Relaxed structures: amorphous SiO2/HfO2 with an oxide layer of 75% Nd and 25% V

Each slab has the added oxide between SiO2 below and HfO2 above. Learned potentials melted, quenched and relaxed it. DFT then relaxed only its middle, for up to 12 steps.

A slab (Hf24Nd6O110Si24V2), relaxed in r2SCAN:
166
Lattice="10.5 0 0 0 10.5 0 0 0 30" pbc="T T F"
O 3.533 9.895 5.418
O 1.272 0.677 5.507
O 3.287 2.171 5.474
O 3.229 7.18 5.767
O 9.991 2.781 5.861
Si 2.821 0.724 6.021
O 2.45 4.68 5.984
O 9.232 0.253 6.21
O 5.011 3.895 6.162
Si 0.002 1.269 6.268
O 7.404 2.807 6.317
Si 3.462 3.5 6.381
Si 3.416 8.642 6.448
Si 2.376 6.126 6.679
Si 8.826 3.444 6.789
O 0.836 6.633 6.841
O 8.62 5.064 6.888
Si 6.089 3.212 7.165
O 1.993 8.897 7.244
O 7.237 9.408 7.335
O 4.726 8.61 7.382
Si 8.752 9.887 7.51
O 3.221 0.674 7.627
O 6.768 6.92 7.581
O 9.786 8.64 7.682
O 0.48 1.343 7.827
Si 0.744 7.982 7.771
O 5.498 1.942 7.987
O 3.233 3.182 7.98
Si 7.53 5.58 8.003
Si 6.188 8.374 7.999
O 6.457 4.384 8.216
O 3.021 6.167 8.194
O 9.069 2.975 8.331
Si 3.953 1.817 8.529
O 8.807 0.345 8.829
Si 9.789 1.639 8.888
O 8.391 6.023 9.288
O 1.085 7.623 9.361
Nd 1.504 4.989 9.491
O 6.061 8.587 9.582
O 3.27 1.546 9.984
O 1.509 10.034 10.031
O 0.322 1.887 10.154
O 3.528 8.37 10.417
Si 1.744 1.052 10.526
Si 1.899 8.529 10.532
Si 8.771 5.889 10.86
Si 5.085 8.444 10.877
O 10.366 5.566 10.959
O 2.405 3.946 11.105
O 7.958 4.551 11.323
O 5.574 7.026 11.586
O 8.555 7.124 11.883
O 5.448 9.62 11.924
O 1.456 8.094 12.002
O 1.83 0.974 12.106
O 4.356 4.846 12.497
Si 2.858 4.235 12.624
Si 7.638 4.162 12.866
Si 5.297 6.04 12.901
O 6.87 2.79 12.969
Nd 0.118 6.6 13.148
O 3.217 2.77 13.345
Nd 5.394 1.169 13.425
O 1.852 5.173 13.421
O 6.741 5.451 13.42
Nd 6.918 8.392 13.478
Si 2.076 1.604 13.583
O 9.151 4.23 13.631
O 0.71 2.372 13.972
O 4.855 7.103 14.012
O 7.605 0.01 14.091
O 2.774 0.469 14.458
Si 9.95 3.16 14.609
O 8.839 7.654 14.691
O 5.252 9.698 14.741
Nd 3.182 8.603 14.753
O 8.889 2.062 15.013
Si 8.445 0.57 15.347
O 0.885 7.812 15.259
O 5.397 2.219 15.586
O 9.758 10.084 15.582
V 9.877 8.352 15.837
O 10.405 3.944 15.926
O 7.656 0.668 16.749
Nd 5.304 0.085 16.794
V 5.905 3.393 16.787
O 7.412 4.242 16.776
O 3.504 8.746 16.904
O 2.131 4.671 17.058
O 4.784 4.514 17.198
Si 0.679 4.108 17.332
O 9.356 7.894 17.391
O 6.075 2.34 18.2
O 10.195 5.146 18.2
O 0.92 2.74 18.281
Hf 8.188 4.808 18.577
O 6.649 9.864 18.615
Hf 3.145 5.104 18.715
O 7.297 6.608 18.713
O 1.837 6.722 18.68
O 1.564 10.126 18.672
O 4.071 10.447 18.739
O 8.852 2.913 18.789
O 4.405 6.735 18.774
Hf 2.872 8.455 18.845
O 9.244 10.125 18.837
Hf 7.931 1.163 18.918
O 3.639 3.059 18.928
Hf 8.055 8.428 19.045
Hf 2.582 1.371 19.149
O 6.639 4.516 19.934
Hf 5.266 2.984 20.188
Hf 10.458 3.078 20.181
O 1.487 4.676 20.203
Hf 0.456 6.419 20.182
Hf 5.715 6.431 20.204
Hf 0.215 10.024 20.226
Hf 5.384 10.03 20.276
O 6.553 1.296 20.406
O 1.309 8.312 20.435
O 6.584 8.289 20.526
O 1.245 1.401 20.558
O 4.239 4.868 20.639
O 9.352 4.896 20.598
O 9.332 8.148 20.556
O 3.984 8.518 20.609
O 3.987 1.312 20.732
O 9.26 1.329 20.675
O 5.217 3.068 22.311
O 10.469 3.062 22.327
O 5.218 6.569 22.307
O 10.469 6.565 22.328
O 5.216 10.071 22.31
O 10.467 10.061 22.325
O 2.691 3.068 22.509
O 7.943 3.071 22.516
O 2.688 6.568 22.504
O 7.945 6.572 22.516
O 2.689 10.065 22.506
O 7.941 10.074 22.517
Hf 3.808 1.317 22.792
Hf 9.059 1.321 22.811
Hf 3.807 4.82 22.791
Hf 9.06 4.821 22.812
Hf 3.807 8.318 22.789
Hf 9.059 8.323 22.81
Hf 1.228 3.064 23.906
Hf 6.469 3.072 23.899
Hf 1.227 6.565 23.906
Hf 6.469 6.572 23.896
Hf 1.227 10.063 23.904
Hf 6.468 10.073 23.899
O 2.378 1.314 24.323
O 5.178 1.324 24.267
O 7.619 1.324 24.334
O 10.436 1.314 24.28
O 2.375 4.819 24.324
O 5.176 4.825 24.265
O 7.616 4.822 24.328
O 10.432 4.813 24.285
O 2.376 8.312 24.324
O 5.176 8.322 24.263
O 7.616 8.324 24.329
O 10.432 8.321 24.283

A slab (Hf24Nd6O110Si24V2), relaxed in r2SCAN:
166
Lattice="10.5 0 0 0 10.5 0 0 0 30" pbc="T T F"
O 6.418 1.572 5.499
O 6.151 4.342 5.524
O 4.098 6.416 5.5
O 1.29 6.825 5.544
O 9.166 7.465 5.644
O 8.534 3.008 5.671
O 7.341 9.453 5.805
O 0.769 2.7 6.07
Si 6.956 3.012 6.068
O 10.021 4.987 6.133
Si 5.498 5.743 6.132
O 6.619 6.899 6.076
O 4.811 10.078 6.064
Si 2.75 7.057 6.239
Si 6.309 0.128 6.258
Si 10.364 6.546 6.274
Si 7.791 7.989 6.359
O 2.642 0.963 6.529
Si 9.867 3.431 6.479
O 2.774 8.665 6.47
Si 3.431 10.082 6.892
Si 2.055 2.389 7.027
O 3.116 3.634 7.047
O 5.06 5.32 7.638
O 2.64 6.227 7.633
O 6.863 2.955 7.701
O 6.517 0.387 7.843
O 10.346 6.828 7.885
Si 3.524 4.917 7.991
O 8.091 8.083 7.966
O 9.66 3.035 8.054
O 3.594 10.123 8.499
O 1.585 2.335 8.585
Si 6.589 1.735 8.728
Si 9.029 7.041 8.805
O 8.13 5.674 8.979
O 5.135 2.291 9.3
Si 0.281 3.046 9.258
O 3.651 4.55 9.556
O 0.686 4.487 9.799
O 1.384 9.16 9.903
Si 2.978 9.624 9.923
O 9.593 7.812 10.037
O 7.352 1.389 10.183
Si 4.871 3.611 10.179
O 6.059 6.97 10.239
Si 7.139 5.765 10.312
O 3.894 8.394 10.423
O 10.348 2.053 10.47
O 6.285 4.388 10.46
Si 0.48 8.144 10.776
O 3.018 0.349 10.962
Si 4.849 7.406 11.249
O 1.41 7.001 11.392
O 4.045 3.224 11.509
Nd 2.074 4.854 11.528
O 8.126 6.151 11.575
Si 7.354 1.206 11.851
O 4.149 6.097 11.88
Si 10.398 2.07 12.096
O 10.078 8.452 12.177
O 6.961 10.204 12.391
Si 2.549 0.381 12.548
O 8.842 1.605 12.467
O 6.212 2.177 12.518
O 1.034 1.01 12.612
Si 8.968 7.167 12.575
O 5.422 8.074 12.645
O 0.398 3.494 12.697
Si 4.679 2.595 12.915
O 2.441 9.364 13.101
O 3.72 1.328 13.168
Si 6.561 8.988 13.443
O 9.964 6.316 13.492
O 7.864 7.951 13.46
Hf 1.186 7.859 13.632
O 4.552 3.837 13.899
O 2.263 6.165 14.12
Nd 4.562 6.052 14.181
O 0.062 8.632 14.858
O 6.182 9.143 14.93
Nd 0.394 4.887 15.08
O 6.594 5.939 15.431
O 3.094 0.981 15.618
O 8.692 3.936 15.555
Nd 8.792 8.041 16.012
O 0.851 2.81 16.239
V 7.224 4.561 16.218
Nd 9.032 1.58 16.313
O 6.118 3.335 16.285
O 8.174 10.129 16.398
O 0.624 0.061 16.546
V 1.801 1.302 16.496
O 0.058 6.479 16.544
Nd 6.165 10.042 17.583
O 7.32 4.955 17.944
O 7.429 1.723 17.972
O 7.29 7.926 17.969
O 2.083 1.433 18.222
O 4.773 1.436 18.242
O 1.931 4.817 18.212
O 4.658 8.166 18.204
O 1.855 8.356 18.237
O 4.774 4.864 18.329
O 9.837 8.41 18.272
O 9.995 1.431 18.412
O 9.923 4.713 18.39
Hf 5.899 3.062 18.528
Hf 0.691 6.583 18.486
Hf 0.657 9.978 18.624
Hf 0.755 3.182 18.731
Hf 5.879 6.606 18.663
O 7.44 10.103 19.594
Hf 3.49 1.257 19.84
Hf 8.483 1.348 19.798
Hf 3.286 4.857 19.79
Hf 8.47 8.329 19.762
Hf 3.32 8.378 19.752
Hf 8.574 4.847 19.859
O 7.363 3.171 19.989
O 2.198 6.59 19.979
O 2.136 10.143 19.983
O 2.194 3.08 20.091
O 7.349 6.529 20.076
O 4.706 3.074 20.245
O 9.905 6.604 20.188
O 9.923 3.109 20.315
O 4.677 6.612 20.287
O 4.626 10.076 20.256
O 9.893 10.071 20.257
O 3.513 1.343 21.925
O 8.763 1.343 21.928
O 3.513 4.845 21.925
O 8.763 4.844 21.927
O 3.514 8.343 21.925
O 8.764 8.341 21.927
O 0.791 1.34 22.127
O 6.043 1.342 22.123
O 0.791 4.839 22.126
O 6.043 4.841 22.122
O 0.792 8.34 22.124
O 6.042 8.342 22.122
Hf 4.93 3.093 22.408
Hf 10.179 3.089 22.413
Hf 4.929 6.592 22.407
Hf 10.179 6.589 22.413
Hf 4.931 10.093 22.409
Hf 10.181 10.088 22.412
Hf 2.267 1.339 23.512
Hf 7.516 1.341 23.513
Hf 2.267 4.839 23.512
Hf 7.516 4.841 23.513
Hf 2.268 8.338 23.511
Hf 7.515 8.341 23.512
O 1.121 3.09 23.94
O 3.562 3.091 23.881
O 6.371 3.093 23.936
O 8.812 3.093 23.886
O 1.123 6.589 23.937
O 3.563 6.592 23.884
O 6.372 6.592 23.934
O 8.812 6.592 23.887
O 1.122 10.088 23.938
O 3.564 10.091 23.882
O 6.371 10.092 23.934
O 8.813 10.09 23.885

A slab (Hf24Nd6O110Si24V2), relaxed in r2SCAN:
166
Lattice="10.5 0 0 0 10.5 0 0 0 30" pbc="T T F"
O 5.259 4.156 5.525
O 2.559 4.74 5.456
O 4.433 6.752 5.469
O 10.474 4.151 5.793
Si 4.066 5.213 5.903
O 2.59 8.597 5.902
O 5.955 1.586 6.01
O 5.133 9.379 5.965
O 7.864 3.404 6.203
O 10.284 9.016 6.18
Si 4.122 8.143 6.308
Si 6.244 3.152 6.39
Si 1.242 4.993 6.407
O 0.971 6.608 6.439
O 7.634 10.082 6.466
Si 6.064 0.06 6.624
Si 1.165 8.214 6.61
Si 9.262 3.897 6.867
Si 8.955 9.348 7.106
O 3.843 5.244 7.502
O 9.126 5.378 7.509
O 8.441 7.936 7.68
O 5.896 3.523 7.936
O 4.256 7.725 7.907
O 1.379 4.453 7.959
O 5.434 0.229 8.123
O 9.848 2.943 8.082
O 1.408 8.662 8.143
O 6.817 6.023 8.283
O 9.446 10.3 8.32
Si 8.358 6.497 8.359
Si 3.867 6.323 8.696
Si 6.134 4.733 8.997
Si 0.545 3.571 9.056
O 1.501 2.311 9.459
Si 1.919 8.517 9.646
Si 6.045 0.342 9.69
O 4.835 5.441 9.698
O 2.743 7.06 9.659
O 7.643 0.592 9.768
O 7.355 4.23 9.942
O 8.925 6.559 9.861
Si 9.03 10.272 9.874
O 2.263 10.135 9.979
O 10.165 4.128 10.326
Si 1.337 0.965 10.363
O 10.255 0.603 10.512
O 5.651 1.731 10.464
O 8.701 8.913 10.662
O 5.719 9.596 10.688
O 0.803 8.242 10.779
Si 8.637 4.26 10.961
Si 8.505 7.315 11.27
O 6.878 7.36 11.541
Si 6.59 2.304 11.686
O 8.203 2.832 11.732
O 1.733 1.474 11.845
O 5.663 3.669 11.984
O 8.577 5.482 12.029
Si 5.807 8.531 11.956
O 4.196 8.125 12.067
Si 0.483 8.411 12.353
O 9.595 7.579 12.566
O 0.333 9.934 12.901
O 6.652 1.329 12.96
O 1.782 7.821 13.141
Si 1.475 0.589 13.18
Si 3.204 8.587 13.281
O 2.917 10.248 13.283
O 6.207 8.898 13.49
V 5.579 4.12 13.639
O 7.154 4.133 14.152
O 4.621 5.529 14.161
O 0.992 1.526 14.392
Nd 8.583 2.004 14.392
O 4.799 2.838 14.421
Nd 5.171 0.288 14.541
Nd 9.021 5.841 14.485
O 3.957 8.522 14.673
O 1.948 5.148 14.893
O 9.785 3.781 15.212
Si 3.437 5.405 15.359
O 8.805 10.354 15.373
O 10.125 7.839 15.482
Hf 5.637 7.703 15.586
O 7.31 6.698 15.722
O 6.786 1.667 15.878
Nd 1.369 3.159 16.004
V 9.803 9.301 16.225
O 3.945 6.624 16.302
O 6.053 9.452 16.254
O 3.666 4.138 16.438
O 3.946 1.174 16.471
Hf 5.336 2.881 16.54
O 0.679 10.194 16.661
O 6.439 4.452 16.823
Nd 7.114 0.22 17.86
O 9.139 9.335 17.919
O 1.753 1.736 18.232
O 1.432 4.318 18.184
Hf 7.165 5.674 18.159
O 5.744 7.218 18.179
O 8.971 6.79 18.329
Hf 3.625 0.648 18.397
O 9.133 1.488 18.398
O 5.342 2.087 18.41
Nd 3.644 5.768 18.452
O 1.593 6.911 18.565
Hf 0.277 0.232 18.657
O 8.684 4.321 18.754
O 5 9.815 18.842
O 2.225 9.755 18.931
Hf 10.482 5.49 18.952
O 5.852 4.741 19.329
Hf 8.849 8.142 19.849
O 7.319 9.397 19.841
Hf 1.81 2.995 19.878
Hf 5.623 8.251 19.919
Hf 8.987 2.735 19.951
O 3.463 4.089 20.038
Hf 1.763 8.174 20.04
O 0.019 9.297 20.082
Hf 5.256 3.102 20.181
O 3.601 1.593 20.313
O 0.133 4.017 20.334
O 3.702 7.366 20.324
O 0.23 1.518 20.383
O 7.124 2.115 20.435
O 7.203 6.892 20.384
O 0.05 6.816 20.48
O 1.888 5.148 22.044
O 5.389 5.149 22.044
O 8.89 5.148 22.043
O 1.889 10.397 22.046
O 5.388 10.398 22.046
O 8.891 10.398 22.046
O 1.889 2.423 22.238
O 5.389 2.424 22.24
O 8.887 2.424 22.238
O 1.888 7.675 22.236
O 5.389 7.675 22.239
O 8.889 7.674 22.238
Hf 0.137 1.308 22.527
Hf 3.638 1.308 22.529
Hf 7.138 1.309 22.529
Hf 0.138 6.559 22.526
Hf 3.638 6.559 22.526
Hf 7.138 6.559 22.527
Hf 1.889 3.894 23.627
Hf 5.389 3.895 23.627
Hf 8.889 3.895 23.627
Hf 1.889 9.144 23.628
Hf 5.39 9.145 23.629
Hf 8.89 9.144 23.629
O 0.138 5.189 24.001
O 3.638 5.189 24.001
O 7.14 5.188 24
O 0.14 10.439 24.003
O 3.639 10.438 24.004
O 7.138 10.437 24.003
O 0.138 2.747 24.05
O 3.639 2.748 24.053
O 7.138 2.747 24.056
O 0.139 7.996 24.052
O 3.638 7.997 24.052
O 7.139 7.996 24.054

A slab (Hf24Nd6O110Si24V2), relaxed in r2SCAN:
166
Lattice="10.5 0 0 0 10.5 0 0 0 30" pbc="T T F"
O 8.712 0.802 5.453
O 3.571 0.845 5.62
O 0.924 1.578 5.567
O 3.072 6.178 5.608
O 9.361 3.34 5.695
O 2.744 3.464 5.708
O 8.337 8.736 5.894
O 6.132 10.405 5.851
Si 9.87 1.815 6.032
O 0.664 5.128 6.016
Si 2.43 1.911 6.136
O 8.807 6.131 6.104
O 4.128 8.732 6.078
Si 7.721 10.218 6.196
Si 2.249 4.91 6.257
Si 9.651 4.77 6.438
Si 4.583 10.281 6.378
Si 3.612 7.319 6.665
Si 8.448 7.494 6.934
O 4.711 6.505 7.543
O 9.931 1.533 7.636
O 7.008 7.413 7.628
O 2.352 7.602 7.674
O 2.51 1.845 7.764
O 7.852 10.403 7.809
O 2.392 4.998 7.882
O 4.439 0.126 7.98
O 9.295 4.494 8.011
O 9.434 7.773 8.212
O 7.606 2.42 8.305
O 6.715 4.896 8.393
Si 6.062 6.389 8.403
Si 8.604 1.15 8.489
Si 2.115 6.365 8.713
Si 3.667 1.329 8.782
Si 7.96 3.932 8.763
O 4.771 2.489 9.158
O 0.618 6.172 9.238
Si 9.948 7.184 9.594
O 8.912 0.763 10.018
O 2.957 6.653 10.013
O 5.869 6.73 10.027
O 2.932 0.728 10.075
O 8.446 3.688 10.307
O 8.764 6.411 10.314
O 0.02 8.404 10.55
Si 4.565 3.091 10.669
O 3.047 3.79 10.849
O 5.624 4.081 11.32
O 0.385 3.896 11.505
Si 8.474 0.708 11.575
Si 3.192 0.903 11.645
Nd 4.192 6.128 11.592
Si 9.296 3.563 11.665
O 4.51 1.86 11.776
O 6.959 0.934 11.979
Si 1.857 3.407 11.952
Si 10.225 8.748 12.097
O 1.968 1.802 12.25
Nd 7.762 6.571 12.166
O 8.972 9.785 12.178
O 9.212 2.03 12.258
O 3.485 9.983 12.308
O 8.411 4.418 12.743
O 0.961 9.498 12.839
O 9.847 7.396 12.913
Nd 6.588 2.817 13.12
O 2.652 7.493 13.061
Si 2.479 9.072 13.194
O 2.269 4.245 13.284
O 5.793 6.074 13.455
O 4.778 3.325 14.459
Nd 0.919 6.545 14.551
O 2.739 9.605 14.738
V 3.232 3.873 14.831
Si 5.891 6.865 14.836
O 7.429 7.459 14.85
O 4.798 8.055 14.805
O 10.435 4.689 15.144
O 3.198 5.548 15.369
Si 4.161 9.386 15.537
O 8.246 2.561 15.949
O 2.58 2.914 15.945
O 9.887 7.923 15.852
O 5.311 10.403 15.875
O 9.156 10.465 16.033
Si 8.42 7.431 16.187
O 5.616 6.094 16.255
Hf 9.466 4.093 16.619
O 8.333 5.832 16.676
V 8.933 1.254 16.937
O 1.58 6.945 16.856
O 0.002 2.319 16.99
Hf 3.577 6.657 17.025
O 3.603 8.806 16.975
O 7.543 7.972 17.464
Nd 1.012 9.17 17.453
Nd 5.915 9.6 18.023
Hf 6.713 5.882 18.097
O 7.553 1.043 18.16
O 7.872 3.983 18.338
O 2.937 5.275 18.318
O 9.976 0.591 18.543
O 0.006 4.424 18.538
O 5.08 7.266 18.524
O 4.952 1.154 18.595
O 5.377 4.355 18.621
O 10.194 7.706 18.673
Hf 0.903 2.164 18.827
O 2.082 0.51 18.879
Hf 6.338 2.61 18.996
Hf 1.144 6.234 19.035
O 2.286 7.997 19.076
O 2.537 2.819 19.839
O 7.8 6.135 19.794
O 7.597 9.453 19.923
Hf 3.654 0.981 20.052
Hf 8.994 4.31 20.078
Hf 3.78 4.46 20.069
Hf 8.908 7.895 20.141
Hf 8.745 0.597 20.157
Hf 3.84 7.614 20.203
O 7.726 2.495 20.422
O 4.541 9.562 20.401
O 10.261 2.508 20.469
O 4.977 2.629 20.621
O 2.429 5.968 20.602
O 10.205 5.998 20.625
O 5.015 5.997 20.709
O 10.066 9.576 20.704
O 3.764 0.797 22.268
O 9.017 0.791 22.267
O 3.765 4.284 22.259
O 9.02 4.303 22.259
O 3.771 7.774 22.265
O 9.023 7.802 22.258
O 6.294 4.293 22.447
O 6.296 7.79 22.448
O 1.043 0.793 22.473
O 6.289 0.794 22.463
O 1.042 4.296 22.461
O 1.05 7.796 22.458
Hf 5.173 2.545 22.749
Hf 5.174 6.04 22.743
Hf 10.43 6.048 22.744
Hf 5.181 9.539 22.747
Hf 10.431 2.546 22.751
Hf 10.43 9.543 22.756
Hf 7.761 0.795 23.847
Hf 2.514 4.292 23.848
Hf 7.758 4.298 23.839
Hf 2.513 7.787 23.85
Hf 7.764 7.793 23.839
Hf 2.515 0.791 23.857
O 3.804 2.545 24.225
O 9.05 2.552 24.213
O 3.804 6.031 24.219
O 9.05 6.052 24.21
O 3.805 9.535 24.213
O 9.053 9.544 24.223
O 1.363 2.546 24.282
O 6.611 2.551 24.272
O 1.36 6.046 24.277
O 6.609 6.044 24.268
O 1.365 9.538 24.287
O 6.614 9.541 24.271

A slab (Hf24Nd6O110Si24V2), relaxed in r2SCAN:
166
Lattice="10.5 0 0 0 10.5 0 0 0 30" pbc="T T F"
O 4.519 5.859 5.422
O 4.384 8.617 5.523
O 6.736 7.377 5.561
O 4.951 3.143 5.756
O 8.844 5.83 5.899
Si 5.155 7.275 5.945
O 5.227 0.574 5.958
O 8.979 3.137 6.098
O 2.621 10.382 6.21
O 0.638 4.596 6.355
Si 4.517 4.554 6.413
Si 4.161 9.939 6.43
Si 8.043 7.101 6.495
O 8.569 0.456 6.604
Si 9.541 4.578 6.614
O 9.036 8.365 6.558
O 1.422 2.11 6.665
Si 5.426 1.963 6.773
Si 8.461 1.982 7.12
O 3.075 4.313 7.106
Si 1.598 0.597 7.246
Si 1.624 3.633 7.22
O 6.899 2.22 7.339
Si 9.264 9.726 7.394
O 0.322 10.137 7.439
O 5.689 4.797 7.52
O 5.017 7.252 7.571
O 7.51 6.721 7.993
O 4.508 1.939 8.127
O 4.37 9.854 8.069
O 9.303 4.631 8.248
Si 6.006 6.187 8.292
O 9.339 2.092 8.501
O 2.257 0.732 8.725
O 1.1 3.578 8.773
Si 3.866 0.668 8.911
O 8.564 9.489 8.861
Si 10.008 3.449 9.133
O 5.735 5.97 9.857
Si 9.03 8.84 10.278
O 4.318 0.622 10.417
O 9.064 7.29 10.569
O 9.69 3.613 10.708
O 0.04 9.458 10.738
O 8.037 9.514 11.385
Si 5.586 6.194 11.457
O 4.876 7.663 11.591
O 2.599 9.012 11.643
Si 4.161 0.988 11.959
Si 1.022 9.125 12.041
O 4.557 5.035 12.087
O 5.025 2.343 12.199
Si 9.808 3.903 12.328
O 6.91 6.027 12.295
Nd 9.072 0.683 12.359
O 2.67 1.398 12.392
Si 3.98 8.679 12.463
O 0.547 2.892 12.691
O 4.665 10.158 12.746
Nd 8.653 7.3 12.78
O 8.402 3.137 12.857
O 0.653 7.798 12.895
Si 4.613 3.702 12.986
O 10.034 5.311 13.006
O 0.664 10.408 12.976
Si 1.905 2.363 13.452
O 3.069 3.6 13.607
O 3.645 7.975 13.881
O 7.194 1.27 14.04
O 8.906 9.554 13.977
Si 7.357 2.891 14.146
O 5.841 3.678 14.142
Nd 1.809 6.333 14.34
O 6.336 8.319 14.302
O 1.411 1.746 14.829
Hf 7.362 9.903 15.121
V 5.046 7.575 15.311
Nd 0.437 10.228 15.308
O 3.918 6.126 15.438
O 8.052 3.47 15.463
O 1.268 7.866 15.854
O 0.931 4.256 15.978
O 9.053 0.766 16.108
O 3.328 2.592 16.231
O 6.271 6.535 16.268
O 8.256 8.653 16.436
O 4.791 8.788 16.372
Nd 5.112 4.512 16.636
O 9.04 5.725 16.732
O 2.418 10.017 16.712
O 6.729 0.369 16.895
Hf 9.5 3.873 16.857
V 1.948 3.185 16.97
Si 1.789 8.602 17.214
Si 8.157 0.957 17.432
Hf 7.866 7.113 17.431
Nd 4.337 0.612 17.502
O 0.439 2.425 17.677
O 5.426 2.617 17.802
O 2.764 4.505 17.865
O 0.401 9.128 17.91
O 8.209 2.515 17.991
O 2.679 7.693 18.192
O 8.887 0.353 18.783
O 2.744 2.158 18.78
O 6.277 4.845 18.782
O 6.485 7.795 18.921
O 9.779 4.266 18.994
O 9.336 7.295 19.047
O 6.206 0.761 19.468
Hf 6.275 2.81 19.544
Hf 9.947 9.255 19.619
O 3.763 10.247 19.637
Hf 9.798 2.239 19.665
Hf 2.765 4.092 19.843
O 0.543 0.485 20.106
O 4.052 5.676 20.101
Hf 2.73 7.275 20.096
Hf 6.168 9.47 20.145
O 1.435 5.671 20.185
Hf 6.059 6.256 20.183
Hf 2.439 0.979 20.316
Hf 9.756 5.817 20.256
O 8.1 2.8 20.61
O 1.132 2.973 20.647
O 4.484 3.077 20.615
O 1.034 8.349 20.628
O 7.873 5.67 20.739
O 4.659 8.112 20.692
O 8.034 9.017 20.674
O 2.773 1.717 22.282
O 6.265 1.715 22.283
O 9.76 1.715 22.284
O 2.769 6.973 22.257
O 6.263 6.969 22.261
O 9.761 6.97 22.258
O 2.769 4.244 22.467
O 6.265 4.242 22.477
O 9.765 4.241 22.473
O 2.772 9.5 22.455
O 6.274 9.498 22.458
O 9.769 9.499 22.456
Hf 1.02 8.384 22.735
Hf 4.521 8.381 22.737
Hf 8.02 8.38 22.74
Hf 1.018 3.129 22.765
Hf 4.517 3.126 22.769
Hf 8.014 3.127 22.77
Hf 2.769 5.722 23.846
Hf 9.767 5.721 23.848
Hf 2.772 0.459 23.859
Hf 6.272 0.459 23.862
Hf 9.77 0.459 23.861
Hf 6.265 5.722 23.853
O 1.019 1.755 24.234
O 4.519 1.754 24.244
O 8.014 1.756 24.245
O 1.016 7.013 24.207
O 4.514 7.013 24.215
O 8.014 7.014 24.216
O 1.019 4.574 24.282
O 4.514 4.571 24.29
O 8.017 4.574 24.288
O 1.021 9.811 24.273
O 4.523 9.81 24.273
O 8.024 9.81 24.279
